Relaxed point defects in BaV2SeO8 (Pnma)

Each is one defect in a periodic cell, named by the atoms that it adds and removes. Nearby atoms may have rearranged, and its site needn't be the most stable one. Unless it was free, the lattice is the bulk crystal's, which may come from another functional.

Ba in place of one O atom (Ba9O63Se8V16, charge +4), loosely relaxed in r2SCAN:
96
Lattice="0 5.3655 -9.0204 0 -5.3655 -9.0204 -14.0513 0 0" pbc="T T T"
O -4.397 0.136 -17.288
O -1.654 -0.094 -17.187
O -7.175 -0.68 -15.875
Se -8.712 -1.227 -15.533
O -2.858 1.323 -15.156
Ba -5.534 1.348 -14.873
O -4.304 -1.199 -14.51
O -9.042 -0.086 -14.232
O -11.679 0.099 -14.053
O -0.477 1.373 -13.852
V -10.272 1.329 -13.834
V -2.102 1.333 -13.644
V -11.739 -1.467 -13.232
V -3.986 -1.327 -12.927
O -5.433 -2.693 -12.762
O -2.717 -2.63 -12.847
O -2.655 -0.089 -12.733
O -2.704 2.725 -12.717
O -13.232 -1.885 -12.633
O -5.402 0.029 -12.491
O -5.436 2.679 -12.487
O -10.058 1.337 -12.254
O -10.754 -1.383 -11.866
Ba -7.999 -1.373 -11.887
O -7.301 1.33 -11.374
Se -5.643 1.35 -11.347
Se -12.694 -4.022 -11.229
Se -12.702 1.338 -11.212
O -0.284 1.313 -11
O -0.223 -4.039 -10.837
Ba -1.154 -1.364 -10.756
Ba -1.161 4.003 -10.759
O -3.887 -1.429 -10.702
O -3.898 4.129 -10.703
O -12.32 0.049 -10.064
O -2.831 1.353 -10.096
O -12.366 2.65 -10.072
O -2.742 -4.019 -10.023
O -12.081 -2.86 -9.958
O -9.481 -0.127 -9.779
O -9.523 2.777 -9.798
O -9.577 -2.681 -9.746
O -6.369 -1.562 -9.688
V -10.915 -1.174 -9.728
V -10.939 3.846 -9.726
O -6.382 4.183 -9.677
V -10.566 -4.035 -9.283
V -4.767 -1.401 -9.266
V -4.773 4.088 -9.264
Ba -7.275 -4.041 -8.819
V -9.026 1.338 -8.833
V -3.041 1.336 -8.504
V -2.923 -4.029 -8.431
O -7.448 1.368 -8.425
O -4.386 0.07 -8.34
O -4.329 2.652 -8.306
O -4.328 -2.771 -8.235
O -11.272 -1.229 -8.157
O -1.638 -0.036 -8.228
O -1.579 2.653 -8.196
O -11.282 3.888 -8.152
O -1.598 -2.65 -8.141
O -10.538 -4.035 -7.63
O -9.933 1.331 -7.422
Ba -12.876 1.346 -7.28
Ba -13.238 -4.027 -7.08
Se -1.492 -1.275 -7.014
Se -1.503 3.923 -7.01
O -7.172 -1.998 -6.887
O -13.896 -1.287 -6.844
O -13.91 3.998 -6.822
Se -8.714 -1.495 -6.511
Ba -5.892 1.34 -6.302
O -3.142 1.319 -6.251
O -4.305 -1.487 -5.49
O -8.382 -0.083 -5.533
O -8.365 2.73 -5.54
O -11.108 0.039 -5.319
O -11.078 2.656 -5.327
O -8.988 -2.661 -5.22
V -9.822 1.33 -5.185
O -0.658 1.353 -5.25
O -11.633 -2.784 -5.071
V -2.243 1.329 -4.829
V -11.752 -1.231 -4.222
V -3.988 -1.359 -3.907
O -2.678 -0.097 -3.837
O -5.403 0.035 -3.759
O -13.264 -0.879 -3.647
O -9.542 1.332 -3.597
Ba -8.013 -1.33 -2.864
O -10.775 -1.305 -2.85
Se -5.404 1.346 -2.631
O -7.059 1.323 -2.332
O -12.08 0.171 -0.926
O -9.579 -0.028 -0.72

Ba in place of one Se atom (Ba9O64Se7V16, charge -2), loosely relaxed in r2SCAN:
96
Lattice="0 5.3655 -9.0204 0 -5.3655 -9.0204 -14.0513 0 0" pbc="T T T"
O -4.238 0.068 -17.19
O -1.521 -0.018 -17.082
O -6.748 -1.314 -15.657
Se -8.403 -1.309 -15.635
Ba -5.74 1.338 -15.213
O -2.913 1.339 -14.856
O -4.275 -1.298 -14.544
O -8.625 -0.042 -14.446
O -11.387 0.077 -14.281
O -0.365 1.333 -14.254
V -9.996 1.341 -14.244
V -11.82 -1.408 -13.391
V -1.831 1.338 -13.429
V -4.009 -1.322 -12.951
O -13.394 -1.32 -12.856
O -2.713 -2.661 -12.801
O -2.717 -0.184 -12.752
O -2.711 2.865 -12.756
O -5.471 -2.716 -12.649
O -5.472 0.005 -12.594
O -9.772 1.342 -12.627
O -5.465 2.662 -12.594
O -10.903 -1.342 -11.995
Ba -12.551 1.34 -11.944
O -1.012 1.339 -11.77
Ba -8.19 -1.392 -11.693
Se -5.626 1.334 -11.465
O -7.283 1.338 -11.355
O -0.158 -4.025 -11.233
Se -12.562 -4.022 -10.991
Ba -1.119 -1.362 -10.77
Ba -1.12 4.04 -10.77
O -3.882 -1.397 -10.615
O -3.881 4.07 -10.615
O -2.886 1.337 -9.983
O -2.685 -4.026 -9.927
O -12.51 -2.725 -9.837
O -12.491 -0.171 -9.798
O -12.487 2.859 -9.803
O -9.769 -2.627 -9.731
O -6.369 -1.47 -9.667
O -9.735 -0.088 -9.735
O -9.728 2.772 -9.731
O -6.368 4.15 -9.667
V -11.202 -1.259 -9.459
V -11.195 3.943 -9.462
V -4.79 -1.403 -9.205
V -4.789 4.077 -9.205
V -9.296 -4.023 -8.781
V -9.255 1.339 -8.807
V -3.082 1.338 -8.391
O -7.705 -4.022 -8.293
V -2.91 -4.027 -8.331
O -4.403 0.056 -8.257
O -7.661 1.333 -8.349
O -4.406 2.617 -8.258
O -4.243 -2.761 -8.17
O -1.526 -2.665 -8.06
O -1.642 -0.044 -8.137
O -1.645 2.725 -8.138
O -11.259 -1.344 -7.844
O -11.257 4.026 -7.846
Ba -12.928 1.342 -7.428
O -10.145 1.342 -7.37
Ba -12.926 -4.023 -7.325
O -10.182 -4.024 -7.299
O -13.816 -1.276 -6.851
Se -1.416 -1.313 -6.941
O -13.816 3.955 -6.851
Se -1.417 3.996 -6.943
Se -8.403 -1.374 -6.615
O -6.748 -1.371 -6.634
Ba -5.959 1.34 -6.237
O -3.221 1.338 -6.206
O -4.276 -1.395 -5.523
O -8.61 -0.04 -5.481
O -8.609 2.723 -5.482
O -8.625 -2.641 -5.426
O -11.368 2.571 -5.353
O -11.386 -2.756 -5.259
O -11.37 0.114 -5.349
O -0.699 1.334 -5.304
V -9.99 1.341 -5.211
V -2.274 1.338 -4.801
V -11.82 -1.275 -4.367
V -4.009 -1.37 -3.93
O -13.394 -1.367 -3.834
O -2.721 -0.025 -3.777
O -5.479 0.018 -3.626
O -9.742 1.344 -3.615
O -10.903 -1.339 -2.97
Ba -8.188 -1.297 -2.673
Se -5.618 1.335 -2.496
O -7.28 1.339 -2.372
O -12.505 0.051 -0.813
O -9.767 -0.054 -0.712

Ba in place of one Se atom (Ba9O64Se7V16, charge -1, atomic moments summing to 0.8 μB), loosely relaxed in r2SCAN:
96
Lattice="0 5.3655 -9.0204 0 -5.3655 -9.0204 -14.0513 0 0" pbc="T T T"
O -4.24 0.069 -17.239
O -1.528 -0.01 -17.104
O -6.745 -1.338 -15.695
Se -8.402 -1.348 -15.647
Ba -5.852 1.339 -15.295
O -2.913 1.341 -14.986
O -4.285 -1.3 -14.562
O -8.603 -0.049 -14.483
V -9.961 1.339 -14.266
O -11.368 0.086 -14.241
O -0.436 1.337 -14.053
V -2.04 1.34 -13.515
V -11.819 -1.401 -13.364
V -4.063 -1.342 -12.967
O -13.395 -1.31 -12.853
O -2.722 -2.626 -12.842
O -5.469 -2.717 -12.671
O -2.791 -0.11 -12.731
O -2.778 2.797 -12.735
O -5.508 0.002 -12.635
O -9.687 1.341 -12.648
O -5.498 2.667 -12.638
O -10.923 -1.316 -11.949
Ba -12.305 1.34 -11.751
O -0.881 1.335 -11.791
Ba -8.211 -1.377 -11.684
Se -5.629 1.336 -11.503
O -0.13 -4.028 -11.254
O -7.276 1.342 -11.334
Se -12.544 -4.025 -10.943
Ba -1.084 -1.407 -10.781
Ba -1.084 4.087 -10.782
O -3.879 -1.411 -10.673
O -3.878 4.088 -10.672
O -2.681 -4.026 -9.989
O -2.708 1.341 -10.015
O -12.533 -2.733 -9.787
O -9.795 -2.63 -9.722
O -6.356 -1.442 -9.698
O -12.531 -0.202 -9.719
O -9.786 -0.076 -9.719
O -9.786 2.755 -9.719
O -12.53 2.884 -9.72
O -6.355 4.129 -9.698
V -11.228 -1.277 -9.403
V -11.227 3.958 -9.403
V -4.774 -1.39 -9.253
V -4.773 4.07 -9.253
V -9.317 -4.026 -8.781
V -9.283 1.339 -8.783
V -2.918 -4.025 -8.396
O -7.681 1.339 -8.354
V -3.025 1.34 -8.433
O -7.716 -4.022 -8.319
O -4.352 0.072 -8.324
O -4.356 2.605 -8.325
O -4.245 -2.758 -8.22
O -1.533 -2.671 -8.083
O -1.603 -0.043 -8.136
O -1.606 2.727 -8.139
O -11.252 -1.369 -7.79
O -11.252 4.049 -7.79
Ba -12.933 1.341 -7.37
O -10.189 -4.025 -7.285
O -10.152 1.34 -7.335
Ba -12.942 -4.024 -7.246
Se -1.429 -1.324 -6.951
Se -1.43 4.008 -6.954
O -13.834 -1.313 -6.808
O -13.835 3.991 -6.809
O -6.744 -1.351 -6.673
Se -8.402 -1.345 -6.627
Ba -5.947 1.338 -6.291
O -3.191 1.342 -6.242
O -8.6 -2.641 -5.461
O -4.283 -1.386 -5.541
O -8.591 -0.041 -5.462
O -8.587 2.716 -5.46
O -11.353 0.109 -5.307
O -0.696 1.337 -5.276
O -11.349 2.573 -5.309
O -11.367 -2.77 -5.222
V -9.979 1.339 -5.176
V -2.276 1.341 -4.817
V -11.82 -1.285 -4.343
V -4.061 -1.345 -3.945
O -13.396 -1.379 -3.833
O -2.73 -0.052 -3.818
O -5.477 0.02 -3.647
O -9.72 1.34 -3.582
O -10.924 -1.368 -2.929
Ba -8.21 -1.31 -2.663
Se -5.618 1.337 -2.501
O -7.268 1.342 -2.364
O -12.527 0.053 -0.762
O -9.79 -0.058 -0.7

V in place of one O atom (Ba8O63Se8V17, charge +1, atomic moments summing to 3.8 μB), loosely relaxed in r2SCAN:
96
Lattice="0 5.3655 -9.0204 0 -5.3655 -9.0204 -14.0513 0 0" pbc="T T T"
O -4.246 0.058 -17.296
O -1.52 0.074 -17.145
O -10.498 0.907 -16.182
O -13.861 -1.307 -15.818
O -6.431 -1.327 -15.607
V -10.586 -1.026 -15.575
Ba -5.824 1.359 -15.283
O -3.08 1.413 -15.225
O -8.889 -0.49 -14.796
O -4.164 -1.287 -14.565
V -10.174 1.389 -14.336
O -0.629 1.371 -14.155
V -2.224 1.385 -13.77
V -4.005 -1.318 -12.972
V -11.536 -0.993 -12.97
O -2.65 -2.565 -12.812
O -2.716 -0.012 -12.786
O -10.61 0.613 -12.842
O -2.691 2.801 -12.79
O -5.385 -2.738 -12.709
O -13.145 -0.833 -12.717
O -5.487 -0.009 -12.679
O -5.462 2.639 -12.645
Ba -8.077 -1.509 -11.726
O -10.815 -1.613 -11.578
O -7.38 1.316 -11.539
Se -5.716 1.304 -11.535
O -7.082 -3.982 -11.185
O -0.19 -3.987 -11.198
O -0.345 1.324 -11.056
Se -12.746 1.416 -11.067
Se -12.591 -3.904 -11.041
Ba -1.103 -1.314 -10.83
Ba -1.133 4.112 -10.789
O -3.88 -1.351 -10.743
O -3.94 4.032 -10.696
O -2.714 -4.022 -10.051
O -2.793 1.413 -10.102
O -12.589 -2.593 -9.856
O -12.372 0.141 -9.885
O -9.811 2.607 -9.853
O -12.611 2.749 -9.944
V -11.106 3.978 -9.879
O -6.347 -1.191 -9.692
O -9.639 -0.213 -9.607
O -6.392 4.055 -9.613
O -9.907 -2.756 -9.471
V -11.12 -1.306 -9.499
V -4.751 -1.318 -9.305
V -4.791 4.02 -9.24
V -9.265 1.319 -8.781
V -9.401 -4.177 -8.63
V -2.99 -3.992 -8.466
V -2.951 1.403 -8.507
O -4.373 -2.776 -8.35
O -7.668 1.442 -8.359
O -4.179 0.027 -8.292
O -4.344 2.58 -8.296
O -1.637 -2.54 -8.196
O -1.497 0.093 -8.209
O -1.598 2.803 -8.196
O -7.864 -4.033 -8.088
O -11.377 3.954 -8.029
O -11.445 -1.275 -7.912
Ba -13.207 -3.816 -7.364
Ba -12.979 1.367 -7.267
O -10.146 1.426 -7.314
Se -1.537 -1.212 -7.041
Se -1.451 4.086 -6.999
O -13.957 -1.273 -6.76
Se -8.006 3.627 -6.796
O -6.858 -1.443 -6.598
Se -8.509 -1.473 -6.501
Ba -5.77 1.097 -6.287
O -3.064 1.382 -6.211
O -8.167 2.401 -5.601
O -4.311 -1.351 -5.509
O -8.649 -2.904 -5.406
O -11.447 -2.678 -5.329
O -8.74 -0.283 -5.291
O -11.106 3.134 -5.279
O -0.618 1.365 -5.153
O -11.516 0.274 -5.145
V -9.89 1.346 -5.148
V -2.211 1.376 -4.759
V -11.825 -1.231 -4.291
V -4.036 -1.342 -3.915
O -13.378 -1.31 -3.774
O -2.763 -0.024 -3.782
O -5.487 -0.004 -3.616
O -9.612 1.517 -3.556
O -10.858 -1.288 -2.862
Ba -8.055 -1.237 -2.692
Se -5.456 1.346 -2.495
O -12.344 0.163 -0.877
O -9.563 -0.184 -0.612

V in place of one O atom (Ba8O63Se8V17, charge +3, atomic moments summing to 1.9 μB), loosely relaxed in r2SCAN:
96
Lattice="0 5.3655 -9.0204 0 -5.3655 -9.0204 -14.0513 0 0" pbc="T T T"
O -4.307 0.056 -17.275
O -1.6 0.072 -17.123
O -10.48 0.858 -16.111
O -13.841 -1.259 -15.881
V -10.092 -1.272 -15.386
Ba -5.938 1.257 -15.243
O -3.152 1.422 -15.222
O -4.286 -1.258 -14.557
O -8.857 -0.097 -14.552
V -10.044 1.284 -14.317
O -0.704 1.342 -14.126
V -2.302 1.391 -13.763
V -4.066 -1.309 -12.968
V -11.584 -1.041 -12.99
O -10.786 0.656 -12.901
O -2.709 -2.547 -12.83
O -2.823 0.014 -12.76
O -2.745 2.825 -12.791
O -5.452 -2.747 -12.73
O -13.197 -0.912 -12.734
O -5.49 2.639 -12.666
O -5.586 -0.022 -12.639
Ba -8.048 -1.5 -11.754
O -10.837 -1.608 -11.602
Se -5.726 1.318 -11.519
O -7.389 1.381 -11.428
O -0.136 -4.105 -11.076
O -7.018 -4 -11.078
O -0.287 1.309 -10.952
Se -12.696 1.469 -10.984
Se -12.546 -3.948 -10.914
Ba -1.12 -1.34 -10.862
Ba -1.173 4.074 -10.806
O -3.944 -1.37 -10.727
O -4.083 4.05 -10.591
O -2.755 1.431 -10.095
O -2.721 -3.987 -10.008
O -9.834 2.442 -9.929
O -12.632 -2.534 -9.836
O -12.243 0.196 -9.823
O -12.589 2.812 -9.847
V -11.055 4.004 -9.799
O -9.509 -0.356 -9.676
O -6.375 -1.087 -9.649
O -10.008 -2.848 -9.493
V -11.157 -1.348 -9.485
O -6.629 3.947 -9.503
V -4.786 -1.289 -9.275
V -4.81 4.022 -9.113
V -9.262 1.194 -8.929
V -9.468 -4.234 -8.617
V -2.863 1.368 -8.498
V -2.984 -3.912 -8.421
O -4.418 -2.784 -8.335
O -4.174 0.076 -8.294
O -7.596 1.817 -8.318
O -4.292 2.628 -8.275
O -1.472 0.087 -8.201
O -1.605 2.81 -8.173
O -7.938 -4.016 -8.075
O -1.653 -2.523 -8.145
Se -7.614 3.576 -8.069
O -11.388 -1.298 -7.891
O -10.928 3.811 -7.834
O -10.167 1.127 -7.554
Ba -13.17 -3.83 -7.259
Ba -12.949 1.457 -7.212
Se -1.499 -1.193 -6.987
Se -1.44 4.104 -6.977
O -6.434 3.807 -6.945
O -6.884 -1.412 -6.682
O -13.922 -1.262 -6.748
Se -8.521 -1.491 -6.517
Ba -5.768 1.153 -6.24
O -3.067 1.376 -6.218
O -8.914 2.68 -5.904
O -4.329 -1.331 -5.578
O -8.669 -0.122 -5.404
O -8.591 -2.803 -5.307
O -11.272 -2.62 -5.328
O -11.176 3.043 -5.238
O -11.409 0.338 -5.125
V -9.871 1.348 -5.127
O -0.647 1.341 -5.094
V -2.251 1.375 -4.747
V -11.767 -1.249 -4.285
V -4.102 -1.342 -3.987
O -13.326 -1.378 -3.818
O -2.852 -0.012 -3.766
O -5.535 -0.024 -3.626
O -9.477 1.482 -3.564
O -10.872 -1.266 -2.817
Ba -8.074 -1.195 -2.838
Se -5.424 1.342 -2.505
O -9.458 -0.219 -0.676
O -12.225 0.247 -0.636

V in place of one O atom (Ba8O63Se8V17, charge +5, atomic moments summing to 1.7 μB), loosely relaxed in r2SCAN:
96
Lattice="0 5.3655 -9.0204 0 -5.3655 -9.0204 -14.0513 0 0" pbc="T T T"
O -4.239 -0.285 -17.243
O -1.619 0.05 -17.093
O -6.889 -0.383 -16.3
Se -8.513 -0.984 -15.63
O -3.234 1.39 -15.318
Ba -5.981 1.689 -14.732
O -4.598 -1.346 -14.57
O -0.754 0.929 -14.355
O -11.165 0.121 -14.283
O -8.464 0.149 -14.343
V -9.973 1.467 -14.013
V -2.289 1.256 -13.909
V -11.733 -1.286 -13.299
O -13.352 -1.306 -13.059
V -4.196 -1.345 -13.012
O -2.445 2.79 -13.008
O -2.842 -2.584 -12.944
O -2.968 -0.022 -12.859
O -5.591 -2.86 -12.681
O -5.618 -0.105 -12.484
O -9.765 1.433 -12.426
O -5.134 2.493 -12.417
O -10.994 -1.278 -11.794
Ba -8.224 -1.171 -11.765
O -7.237 1.504 -11.37
Se -5.613 1.196 -11.301
O -0.142 -3.862 -11.191
O -0.138 1.508 -11.243
Se -12.555 -3.977 -10.991
Ba -1.141 -1.274 -10.974
Se -12.57 1.347 -10.992
Ba -0.945 4.146 -10.844
O -4.016 -1.66 -10.704
O -3.609 3.778 -10.718
O -2.792 0.99 -10.096
O -2.796 -4.208 -10.028
O -12.651 -0.031 -9.895
O -9.701 -2.402 -9.753
O -6.397 -1.162 -9.751
O -6.086 4.307 -9.833
O -12.352 -2.76 -9.741
O -9.946 0.133 -9.725
O -12.339 2.57 -9.715
O -9.593 3.013 -9.58
V -11.186 -1.215 -9.521
V -11.142 4.041 -9.536
O -7.49 -4.07 -9.339
V -4.906 -1.618 -9.282
V -4.486 3.707 -9.317
V -9.233 -3.893 -9.053
V -6.087 -4.993 -8.688
V -9.264 1.463 -8.743
O -4.652 2.182 -8.55
O -4.919 -3.365 -8.537
V -3.032 1.076 -8.509
V -2.971 -4.094 -8.43
O -7.672 1.273 -8.448
O -2.146 2.879 -8.391
O -2.134 -2.458 -8.316
O -4.164 -0.33 -8.253
O -1.48 0.064 -8.046
O -11.355 -1.207 -7.919
O -11.306 4.211 -7.943
O -9.685 -3.94 -7.45
Ba -12.86 -4.195 -7.213
O -10.041 1.452 -7.222
O -13.989 3.712 -7.23
Ba -12.886 1.197 -7.139
Se -1.563 3.915 -7.092
O -14.022 -1.705 -6.994
Se -1.569 -1.35 -7.004
O -6.911 -1.462 -6.898
Se -8.533 -1.31 -6.576
Ba -5.957 1.138 -6.331
O -3.219 1.301 -6.292
O -8.076 3.015 -5.778
O -4.363 -1.457 -5.46
O -8.439 0.068 -5.501
O -11.317 -2.703 -5.257
O -8.613 -2.502 -5.271
O -11.116 2.706 -5.251
O -0.755 1.311 -5.245
V -9.878 1.388 -5.172
O -11.126 0.144 -5.049
V -2.343 1.34 -4.849
V -11.757 -1.317 -4.212
O -13.367 -1.189 -3.976
V -3.89 -1.491 -3.909
O -2.81 -0.043 -3.789
O -9.238 1.634 -3.688
O -5.515 -0.133 -3.506
O -10.992 -1.45 -2.725
Ba -8.191 -1.276 -2.699
Se -5.066 1.254 -2.619
O -12.571 -0.023 -0.907
O -9.968 0.165 -0.886

V in place of one O atom (Ba8O63Se8V17, charge +2, atomic moments summing to 4.6 μB), loosely relaxed in r2SCAN:
96
Lattice="0 5.3655 -9.0204 0 -5.3655 -9.0204 -14.0513 0 0" pbc="T T T"
O -4.211 0.105 -17.256
O -1.391 0.103 -17.045
O -10.65 0.959 -16.369
O -13.431 -1.183 -15.987
Se -1.09 -1.212 -15.948
V -11.265 -0.925 -15.622
O -6.779 -1.069 -15.311
Ba -5.828 1.462 -15.286
O -3.082 1.431 -15.199
O -9.38 -0.523 -14.74
O -4.208 -1.303 -14.579
V -10.151 1.384 -14.503
O -11.749 0.163 -14.053
O -0.633 1.218 -14.148
V -2.219 1.359 -13.745
V -11.84 -1.332 -13.055
V -4.039 -1.31 -12.984
O -2.677 -2.551 -12.794
O -2.608 2.823 -12.808
O -5.409 -2.733 -12.704
O -5.52 -0.034 -12.668
O -2.796 0.012 -12.737
O -13.384 -1.6 -12.605
O -5.388 2.618 -12.64
Ba -8.053 -1.532 -11.719
O -10.829 -1.219 -11.717
O -7.344 1.336 -11.523
Se -5.679 1.287 -11.532
O -7.06 -4.001 -11.168
O -0.181 1.183 -11.134
Se -12.591 1.331 -11.082
O -0.166 -4.133 -10.979
Se -12.57 -3.957 -10.984
O -3.925 -1.351 -10.72
Ba -1.187 -1.382 -10.737
Ba -1.088 4.019 -10.735
O -3.9 4.066 -10.699
O -12.503 2.749 -10.069
O -2.631 1.549 -9.987
O -9.714 2.503 -9.979
V -10.945 3.915 -9.954
O -2.633 -3.983 -9.939
O -12.548 -2.553 -9.91
O -9.928 -2.818 -9.756
O -12.239 0.17 -9.796
O -6.357 -1.189 -9.628
O -9.502 -0.3 -9.585
V -11.032 -1.333 -9.527
O -6.333 4.064 -9.53
V -4.755 -1.279 -9.266
V -4.72 4.073 -9.225
V -9.201 1.274 -8.795
V -9.484 -4.179 -8.736
V -2.954 -3.959 -8.361
V -2.907 1.451 -8.404
O -4.328 -2.722 -8.302
O -4.167 0.124 -8.313
O -7.631 1.461 -8.329
O -4.229 2.694 -8.215
O -1.623 -2.478 -8.079
O -1.482 0.125 -8.136
O -11.056 3.763 -8.139
O -8.024 -3.907 -8.046
O -1.362 2.845 -8.035
O -11.336 -1.369 -7.931
O -10.122 1.294 -7.354
Ba -13.21 -3.578 -7.324
Ba -12.958 1.269 -7.304
Se -1.58 -1.145 -6.936
Se -8.287 3.795 -6.701
O -14.01 -1.183 -6.576
Se -8.49 -1.411 -6.523
O -6.842 -1.306 -6.546
Ba -5.792 1.279 -6.27
O -3.043 1.395 -6.199
O -8.404 2.475 -5.576
O -4.282 -1.322 -5.492
O -8.649 -2.815 -5.429
O -11.248 2.897 -5.359
O -11.394 -2.616 -5.262
O -8.793 -0.202 -5.288
O -11.487 0.278 -5.18
V -9.974 1.318 -5.179
O -0.596 1.439 -5.125
V -2.19 1.409 -4.739
V -11.773 -1.236 -4.25
V -3.98 -1.325 -3.905
O -2.713 -0.01 -3.77
O -13.302 -1.338 -3.687
O -5.449 0.004 -3.61
O -9.729 1.513 -3.595
O -10.727 -1.271 -2.879
Ba -7.927 -1.275 -2.711
Se -5.434 1.349 -2.487
O -12.133 0.176 -0.803
O -9.416 -0.232 -0.675

V in place of one O atom (Ba8O63Se8V17, charge +4, atomic moments summing to 1 μB), loosely relaxed in r2SCAN:
96
Lattice="0 5.3655 -9.0204 0 -5.3655 -9.0204 -14.0513 0 0" pbc="T T T"
O -4.265 -0.24 -17.333
O -1.602 0.032 -17.074
O -6.94 -0.284 -16.45
Se -8.466 -0.943 -15.729
O -3.243 1.35 -15.331
Ba -5.94 1.623 -14.776
O -4.701 -1.436 -14.551
O -8.46 0.16 -14.385
O -11.172 0.119 -14.301
O -0.784 0.902 -14.315
V -9.953 1.444 -14.037
V -2.334 1.223 -13.884
V -11.74 -1.283 -13.312
O -13.356 -1.293 -13.055
V -4.28 -1.419 -12.993
O -2.496 2.744 -12.992
O -2.858 -2.6 -12.939
O -3.025 -0.063 -12.87
O -5.563 -2.884 -12.525
O -5.665 -0.119 -12.486
O -9.746 1.405 -12.448
O -5.194 2.479 -12.447
O -10.998 -1.266 -11.809
Ba -8.207 -1.191 -11.769
Se -5.625 1.193 -11.321
O -7.256 1.487 -11.314
O -0.146 -3.859 -11.214
O -0.146 1.526 -11.235
Se -12.563 -3.971 -10.991
Ba -1.176 -1.275 -10.991
Se -12.579 1.355 -10.99
Ba -0.977 4.141 -10.864
O -3.98 -1.621 -10.673
O -3.619 3.741 -10.708
O -2.763 0.992 -10.062
O -2.698 -4.18 -9.987
O -12.673 -0.03 -9.903
O -6.109 4.253 -9.867
O -9.748 -2.385 -9.784
O -12.381 -2.756 -9.735
O -6.379 -1.107 -9.749
O -9.97 0.151 -9.726
O -12.328 2.567 -9.71
O -9.576 3.015 -9.568
V -11.205 -1.204 -9.523
V -11.129 4.048 -9.544
O -7.549 -3.962 -9.411
V -4.889 -1.571 -9.268
V -4.524 3.7 -9.325
V -9.269 -3.874 -9.079
V -6.064 -4.875 -8.887
V -9.267 1.46 -8.733
O -4.884 -3.3 -8.531
V -3.013 1.092 -8.476
O -4.617 2.191 -8.505
V -2.946 -4.083 -8.395
O -7.686 1.235 -8.419
O -2.088 -2.456 -8.267
O -2.072 2.852 -8.346
O -4.141 -0.315 -8.216
O -1.456 0.063 -8.007
O -11.307 4.229 -7.955
O -11.365 -1.193 -7.92
O -9.687 -3.912 -7.469
Ba -12.904 -4.195 -7.191
O -10.064 1.451 -7.217
O -13.959 3.734 -7.164
Ba -12.909 1.194 -7.135
Se -1.541 3.917 -7.053
Se -1.558 -1.339 -6.958
O -14.007 -1.691 -6.929
O -6.896 -1.465 -6.892
Se -8.519 -1.311 -6.585
Ba -5.938 1.164 -6.274
O -3.209 1.297 -6.275
O -7.997 3.061 -5.876
O -4.39 -1.474 -5.493
O -8.446 0.073 -5.515
O -11.311 -2.713 -5.264
O -8.615 -2.496 -5.277
O -11.146 2.697 -5.263
O -0.748 1.326 -5.229
V -9.896 1.388 -5.197
O -11.129 0.138 -5.028
V -2.339 1.326 -4.829
V -11.746 -1.342 -4.206
O -13.353 -1.219 -3.952
V -3.956 -1.481 -3.933
O -2.764 -0.103 -3.827
O -9.224 1.677 -3.734
O -5.415 -0.167 -3.458
O -10.966 -1.479 -2.727
Ba -8.146 -1.3 -2.725
Se -4.964 1.199 -2.472
O -12.579 -0.027 -0.923
O -9.974 0.161 -0.908

V in place of one Se atom (Ba8O64Se7V17, charge +1), loosely relaxed in r2SCAN:
96
Lattice="0 5.3655 -9.0204 0 -5.3655 -9.0204 -14.0513 0 0" pbc="T T T"
O -4.281 0.067 -17.371
O -1.54 -0.035 -17.213
O -6.979 -1.126 -15.475
Se -8.62 -1.222 -15.333
Ba -5.835 1.344 -15.304
O -3.119 1.34 -15.302
O -4.307 -1.341 -14.602
O -11.561 0.056 -14.313
O -0.661 1.338 -14.29
O -8.918 0.007 -14.084
V -10.381 1.343 -13.943
V -2.244 1.34 -13.863
V -11.858 -1.428 -13.29
V -4.03 -1.336 -13.013
O -2.705 -2.613 -12.879
O -2.696 -0.072 -12.873
O -2.693 2.751 -12.873
O -13.421 -1.616 -12.834
O -5.445 -2.714 -12.711
O -5.45 0.016 -12.681
O -5.447 2.657 -12.681
O -10.705 1.344 -12.238
O -10.925 -1.397 -11.892
O -13.62 1.346 -11.833
Ba -8.106 -1.429 -11.672
O -7.309 1.339 -11.47
Se -5.651 1.336 -11.54
O -0.213 -4.025 -11.091
Se -12.61 -4.022 -11.028
V -12.205 1.345 -11.045
O -3.867 -1.361 -10.785
Ba -1.091 -1.351 -10.846
O -3.869 4.039 -10.785
Ba -1.09 4.03 -10.846
O -2.701 -4.026 -10.087
O -2.575 1.339 -10.104
O -12.37 -0.015 -9.979
O -12.369 2.698 -9.973
O -12.433 -2.708 -9.874
O -6.327 -1.295 -9.682
O -9.708 -0.08 -9.723
O -9.707 2.765 -9.723
O -6.328 3.976 -9.68
O -9.706 -2.628 -9.645
V -11.029 -1.367 -9.536
V -11.026 4.056 -9.534
V -4.723 -1.339 -9.333
V -4.723 4.018 -9.333
V -9.205 1.343 -8.753
V -9.297 -4.019 -8.61
V -2.955 -4.027 -8.496
V -2.909 1.339 -8.518
O -4.282 -2.755 -8.352
O -4.223 0.068 -8.365
O -7.608 1.342 -8.365
O -4.225 2.608 -8.367
O -7.714 -4.017 -8.201
O -1.538 -2.652 -8.194
O -1.492 -0.017 -8.2
O -1.494 2.697 -8.2
O -11.303 -1.31 -7.956
O -11.303 3.997 -7.955
Ba -13.024 -4.024 -7.338
Ba -12.899 1.342 -7.265
O -10.073 1.342 -7.315
O -10.205 -4.022 -7.176
Se -1.407 -1.331 -7.039
Se -1.408 4.008 -7.038
O -13.813 -1.346 -6.859
O -13.814 4.025 -6.861
O -6.977 -1.549 -6.456
Se -8.618 -1.46 -6.311
Ba -5.904 1.34 -6.331
O -3.109 1.34 -6.284
O -4.308 -1.348 -5.581
O -11.554 -2.732 -5.296
O -8.617 -0.034 -5.28
O -11.317 0.093 -5.269
O -11.311 2.599 -5.273
O -8.613 2.715 -5.285
O -0.644 1.338 -5.25
O -8.91 -2.693 -5.064
V -9.972 1.344 -5.025
V -2.235 1.339 -4.84
V -11.858 -1.252 -4.268
V -4.032 -1.353 -3.992
O -2.708 -0.074 -3.859
O -13.422 -1.073 -3.813
O -5.449 0.021 -3.691
O -9.804 1.345 -3.424
O -10.925 -1.284 -2.87
Ba -8.106 -1.258 -2.65
Se -5.516 1.337 -2.536
O -7.159 1.339 -2.291
O -12.43 0.026 -0.856
O -9.703 -0.052 -0.621
